Relaxed surfaces of TaNb3B4O16 (P-4m2)

Miller indices refer to the conventional cell with roughly a = 6.2 Å, c = 5.4 Å. A slab's termination, or an adsorbate's site, needn't be the most stable one. Unless it was free, the lattice is the bulk crystal's, which may come from another functional.

A (101) slab (12 B, 9 Nb, 48 O and 3 Ta atoms), relaxed in r2SCAN with the first 24 atoms held:
72
Lattice="6.2338 0 0 0 8.2977 0 0 0 26.2168" pbc="T T F"
O 0 0.707 11.581
B 0 2.174 11.564
O 3.117 4.86 11.581
B 3.117 6.328 11.569
O 3.117 1.071 11.992
O 0 5.222 11.992
O 1.11 2.808 12.286
O 5.123 2.808 12.286
O 2.004 6.958 12.287
O 4.23 6.958 12.287
Nb 3.117 3.08 12.595
Ta 0 7.229 12.595
Nb 0 3.981 13.621
Nb 3.117 8.135 13.627
O 1.11 0.104 13.931
O 5.124 0.104 13.931
O 2.006 4.255 13.932
O 4.228 4.255 13.932
O 3.117 1.845 14.229
O 0 5.994 14.226
O 0 2.206 14.642
O 3.117 6.354 14.64
B 0 0.738 14.653
B 3.117 4.887 14.653
O 3.117 1.118 7.463
O 0 5.255 7.465
B 3.117 2.427 7.809
B 0 6.565 7.808
O 0 1.645 7.926
O 3.117 5.804 7.929
O 2.003 3.245 8.089
O 4.23 3.245 8.089
O 1.109 7.387 8.088
O 5.125 7.387 8.088
Ta 0 3.538 8.513
Nb 3.117 7.687 8.503
Nb 0 0.444 9.437
Nb 3.117 4.597 9.452
O 1.999 0.598 9.819
O 4.235 0.598 9.819
O 1.117 4.746 9.819
O 5.117 4.746 9.819
O 0 2.404 10.144
O 3.117 6.551 10.145
B 3.117 1.263 10.541
O 3.117 2.72 10.488
B 0 5.415 10.543
O 0 6.869 10.494
O 3.117 0.194 15.731
B 3.117 1.651 15.68
O 0 4.34 15.731
B 0 5.803 15.678
O 0 0.521 16.076
O 3.117 4.661 16.075
O 1.996 2.314 16.399
O 4.238 2.314 16.399
O 1.119 6.464 16.398
O 5.115 6.464 16.398
Ta 0 2.48 16.763
Nb 3.117 6.618 16.773
Nb 3.117 3.525 17.717
Nb 0 7.683 17.721
O 1.104 3.81 18.118
O 5.13 3.81 18.118
O 2.011 7.96 18.132
O 4.223 7.96 18.132
O 0 1.246 18.295
O 3.117 5.397 18.296
B 3.117 0.486 18.413
B 0 4.64 18.41
O 3.117 1.797 18.756
O 0 5.944 18.76

A (112) slab (20 B, 15 Nb, 80 O and 5 Ta atoms), relaxed in r2SCAN:
120
Lattice="8.8159 0 0 0 10.3784 0 0 0 26.4019" pbc="T T F"
O 7.973 1.486 7.487
O 7.453 4.087 7.494
O 7.978 6.683 7.48
O 7.449 9.269 7.483
O 5.229 1.657 8.09
O 1.377 4.241 8.099
O 5.231 6.844 8.083
O 1.378 9.449 8.088
Nb 6.757 0.433 8.494
Ta 8.679 3.017 8.53
Nb 6.76 5.616 8.493
Nb 8.671 8.216 8.5
B 1.872 0.113 8.786
B 4.735 2.701 8.787
B 1.873 5.291 8.786
B 4.738 7.887 8.78
O 1.39 1.419 8.881
O 5.21 4.003 8.884
O 1.398 6.594 8.878
O 5.211 9.192 8.884
O 2.91 0.036 9.744
O 7.418 1.952 9.738
O 3.699 2.626 9.749
O 8.014 4.535 9.739
O 2.909 5.219 9.746
O 7.422 7.134 9.732
O 3.703 7.816 9.747
O 8.01 9.733 9.733
O 5.804 0.572 10.463
O 0.805 3.165 10.471
O 5.808 5.761 10.462
O 0.807 8.358 10.461
Nb 4.428 4.352 10.846
Nb 2.187 6.942 10.842
Ta 4.424 9.536 10.841
B 6.596 1.722 10.91
Nb 2.193 1.756 10.857
B 0.011 4.322 10.915
B 6.603 6.915 10.905
B 0.012 9.511 10.906
O 0.8 0.322 11.291
O 5.811 2.912 11.295
O 0.799 5.508 11.297
O 5.813 8.104 11.288
O 3.007 8.528 11.947
O 3.61 0.74 11.95
O 3.005 3.337 11.958
O 3.609 5.932 11.952
O 7.364 1.551 12.135
O 8.063 4.149 12.14
O 7.369 6.739 12.132
O 8.063 9.336 12.132
O 1.44 2.014 12.799
O 5.176 4.61 12.794
O 1.436 7.203 12.791
O 5.175 9.798 12.787
Nb 0.011 0.59 13.201
B 4.39 0.59 13.201
B 2.226 3.187 13.207
Nb 6.599 3.184 13.202
Ta 0.011 5.78 13.201
B 4.388 5.78 13.201
B 2.226 8.372 13.195
Nb 6.599 8.376 13.2
O 5.175 1.761 13.615
O 1.436 4.356 13.611
O 5.176 6.949 13.608
O 1.44 9.545 13.603
O 8.063 2.223 14.27
O 7.369 4.82 14.27
O 8.063 7.411 14.262
O 7.364 10.009 14.267
O 3.005 8.222 14.444
O 3.61 0.441 14.452
O 3.007 3.032 14.455
O 3.609 5.627 14.45
O 0.8 0.859 15.111
O 5.813 3.455 15.114
O 0.799 6.051 15.105
O 5.811 8.648 15.107
B 0.012 2.048 15.496
B 6.603 4.644 15.497
B 0.011 7.237 15.487
Nb 2.193 9.803 15.545
B 6.596 9.837 15.492
Ta 4.424 2.023 15.561
Nb 2.187 4.617 15.56
Nb 4.428 7.207 15.556
O 5.804 0.609 15.939
O 0.807 3.201 15.941
O 5.808 5.798 15.94
O 0.805 8.394 15.931
O 2.91 1.144 16.658
O 8.01 1.826 16.669
O 3.703 3.743 16.655
O 7.422 4.425 16.67
O 2.909 6.34 16.656
O 8.014 7.025 16.663
O 3.699 8.933 16.652
O 7.418 9.608 16.664
O 5.211 2.367 17.518
O 1.398 4.965 17.524
O 5.21 7.556 17.518
O 1.39 10.141 17.521
B 1.872 1.067 17.616
B 4.738 3.672 17.622
B 1.873 6.268 17.616
B 4.735 8.858 17.614
Nb 6.757 0.748 17.908
Nb 8.671 3.343 17.902
Nb 6.76 5.943 17.909
Ta 8.679 8.542 17.872
O 1.378 2.11 18.313
O 5.231 4.715 18.319
O 1.377 7.319 18.303
O 5.229 9.902 18.312
O 7.449 2.29 18.919
O 7.978 4.876 18.922
O 7.453 7.472 18.908
O 7.973 10.073 18.915
